Relaxed point defects in Ni7PtSi8 (P-1)

Each is one defect in a periodic cell, named by the atoms that it adds and removes. Nearby atoms may have rearranged, and its site needn't be the most stable one. Unless it was free, the lattice is the bulk crystal's, which may come from another functional.

Ir in place of one Ni atom (IrNi27Pt4Si32), relaxed in r2SCAN:
64
Lattice="-4.1587 3.8313 -6.7451 4.1483 -3.8359 -6.7494 -7.0043 -7.6241 -0.0017" pbc="T T T"
Si -6.703 -6.707 -12.679
Si -3.322 -2.812 -12.644
Si -3.802 -4.833 -10.97
Ni -2.61 -1.223 -10.965
Ir -1.303 1.163 -10.955
Ni -6.041 -4.999 -10.928
Ni -4.827 -2.644 -10.927
Si -0.268 -1.01 -10.917
Si -2.245 -7.222 -9.353
Ni -5.682 -8.815 -9.304
Ni -4.444 -6.416 -9.3
Ni -2.189 -4.979 -9.293
Si 1.284 -3.473 -9.275
Si -6.365 -3.417 -9.264
Si -3.203 -2.877 -9.328
Ni -0.919 -2.636 -9.277
Si -2.956 0.425 -9.339
Si -6.681 -6.637 -9.221
Si -4.227 -8.039 -7.667
Si -4.905 -0.392 -7.669
Pt -1.898 -8.839 -7.591
Ni -0.655 -6.453 -7.618
Ni -6.07 -4.997 -7.616
Ni 1.572 -5.026 -7.6
Si -3.778 -4.761 -7.636
Si -8.289 -4.177 -7.591
Si -0.656 -4.199 -7.587
Ni -4.835 -2.667 -7.602
Ni 2.807 -2.691 -7.638
Pt -2.56 -1.195 -7.607
Si -0.205 -1.006 -7.609
Ni -1.311 1.191 -7.594
Si -6.821 -6.626 -5.897
Pt -4.462 -6.422 -5.915
Ni -9.813 -4.956 -5.905
Ni -2.183 -4.954 -5.894
Si 1.251 -3.454 -5.923
Si -6.364 -3.434 -5.912
Si -3.235 -2.856 -5.867
Ni -8.581 -2.613 -5.891
Ni -0.95 -2.626 -5.889
Ni -6.356 -1.177 -5.869
Ni 1.267 -1.178 -5.91
Pt -5.105 1.205 -5.897
Si -2.117 -7.228 -5.831
Si -2.769 0.392 -5.825
Ni -6.091 -5.002 -4.223
Si -3.813 -4.749 -4.175
Si -8.302 -4.17 -4.219
Si -0.663 -4.196 -4.224
Ni -4.828 -2.652 -4.21
Ni -2.556 -1.219 -4.19
Si -0.299 -1.013 -4.22
Ni -1.317 1.171 -4.181
Si -4.113 -7.975 -4.132
Si -4.761 -0.417 -4.143
Si -6.699 -6.676 -2.583
Ni -2.2 -4.972 -2.567
Ni -0.97 -2.597 -2.559
Ni -5.711 -8.77 -2.512
Ni -4.419 -6.412 -2.51
Si -3.223 -2.797 -2.528
Si -0.291 -0.954 -0.878
Si -3.685 -4.807 -0.837

Ir in place of one Pt atom (IrNi28Pt3Si32), relaxed in r2SCAN:
64
Lattice="-4.1587 3.8313 -6.7451 4.1483 -3.8359 -6.7494 -7.0043 -7.6241 -0.0017" pbc="T T T"
Si -6.734 -6.678 -12.614
Si -3.328 -2.807 -12.645
Si -3.804 -4.818 -10.965
Ni -2.594 -1.192 -10.966
Ni -1.326 1.154 -10.955
Ni -6.063 -5.029 -10.934
Ni -4.821 -2.644 -10.92
Si -0.309 -0.949 -10.918
Si -2.245 -7.218 -9.357
Ni -5.698 -8.796 -9.308
Si -6.712 -6.616 -9.279
Ni -4.454 -6.415 -9.313
Ni -2.197 -4.975 -9.287
Si 1.278 -3.454 -9.276
Si -6.378 -3.427 -9.273
Si -3.203 -2.851 -9.296
Ni -0.921 -2.629 -9.285
Si -2.898 0.406 -9.329
Si -4.238 -8.034 -7.673
Si -4.837 -0.385 -7.665
Pt -1.902 -8.839 -7.597
Ni -0.654 -6.45 -7.621
Ni -6.081 -5.001 -7.611
Ni 1.574 -5.02 -7.612
Si -3.791 -4.778 -7.629
Si -8.311 -4.177 -7.586
Si -0.653 -4.189 -7.588
Ni -4.848 -2.675 -7.601
Ni 2.818 -2.692 -7.602
Ir -2.557 -1.195 -7.6
Si -0.223 -1.008 -7.595
Ni -1.297 1.19 -7.619
Ni -5.711 -8.819 -5.887
Si -6.819 -6.619 -5.898
Pt -4.458 -6.437 -5.897
Ni -2.177 -4.958 -5.895
Ni -9.835 -4.949 -5.892
Si 1.285 -3.454 -5.91
Si -6.369 -3.43 -5.909
Si -3.221 -2.834 -5.894
Ni -8.593 -2.607 -5.883
Ni -0.932 -2.631 -5.881
Ni -6.364 -1.17 -5.878
Pt -5.118 1.212 -5.895
Si -2.119 -7.237 -5.823
Si -2.785 0.378 -5.849
Ni -6.086 -5.004 -4.219
Si -3.8 -4.75 -4.176
Si -8.297 -4.18 -4.224
Si -0.639 -4.192 -4.221
Ni -4.815 -2.651 -4.218
Ni -2.558 -1.216 -4.181
Si -0.299 -1.013 -4.226
Ni -1.325 1.162 -4.189
Si -4.116 -8.059 -4.141
Si -4.765 -0.41 -4.143
Si -6.707 -6.683 -2.58
Ni -2.184 -4.972 -2.557
Ni -0.951 -2.597 -2.562
Ni -5.698 -8.797 -2.544
Ni -4.424 -6.433 -2.531
Si -3.209 -2.8 -2.528
Si -0.281 -0.96 -0.881
Si -3.69 -4.817 -0.848

Ir in place of one Si atom (IrNi28Pt4Si31), relaxed in r2SCAN:
64
Lattice="-4.1587 3.8313 -6.7451 4.1483 -3.8359 -6.7494 -7.0043 -7.6241 -0.0017" pbc="T T T"
Si -3.339 -2.783 -12.653
Si -6.792 -6.619 -12.589
Si -3.8 -4.814 -10.995
Ni -2.61 -1.185 -10.957
Ni -6.056 -5.031 -10.895
Ni -4.833 -2.647 -10.925
Si -0.343 -0.96 -10.901
Ni -1.246 1.131 -10.789
Ni -5.479 -8.821 -9.7
Si -2.262 -7.216 -9.352
Ni -4.427 -6.395 -9.363
Ni -0.988 -2.673 -9.38
Ni -2.209 -4.979 -9.292
Si 1.246 -3.401 -9.311
Si -3.225 -2.881 -9.325
Si -2.907 0.427 -9.315
Si -6.354 -3.415 -9.238
Si -6.654 -6.827 -9.117
Si -4.435 -7.981 -7.685
Si -4.842 -0.394 -7.666
Ni -1.352 1.241 -7.66
Pt -1.963 -8.804 -7.591
Ni -0.675 -6.401 -7.612
Ni -6.074 -5.014 -7.615
Ni 1.546 -4.982 -7.616
Si -3.789 -4.803 -7.621
Si -8.325 -4.178 -7.585
Si -0.665 -4.074 -7.583
Ni -4.821 -2.67 -7.599
Ni 2.714 -2.646 -7.602
Pt -2.519 -1.205 -7.599
Ir 0.228 -1.192 -7.595
Si -6.782 -6.878 -6.092
Ni -2.18 -4.959 -5.887
Ni -9.875 -4.905 -5.853
Si -6.335 -3.423 -5.94
Si 1.251 -3.414 -5.878
Si -3.23 -2.863 -5.863
Ni -8.611 -2.574 -5.934
Ni -6.362 -1.16 -5.909
Si -2.77 0.406 -5.87
Pt -5.122 1.22 -5.923
Si -2.147 -7.239 -5.803
Pt -4.454 -6.421 -5.848
Ni -0.983 -2.665 -5.781
Ni -5.514 -8.86 -5.472
Si -8.176 -4.14 -4.361
Ni -8.235 -6.49 -4.339
Ni -6.065 -4.988 -4.22
Si -3.79 -4.741 -4.15
Si -0.653 -4.212 -4.184
Ni -4.825 -2.653 -4.212
Ni -2.583 -1.204 -4.189
Si -0.343 -1.008 -4.211
Si -4.782 -0.425 -4.18
Si -4.027 -8.026 -4.031
Ni -5.74 -8.753 -2.569
Si -6.757 -6.626 -2.588
Ni -4.44 -6.402 -2.487
Ni -2.195 -4.965 -2.525
Si -3.231 -2.777 -2.514
Ni -0.967 -2.595 -2.538
Si -0.308 -0.905 -0.876
Si -3.744 -4.765 -0.842
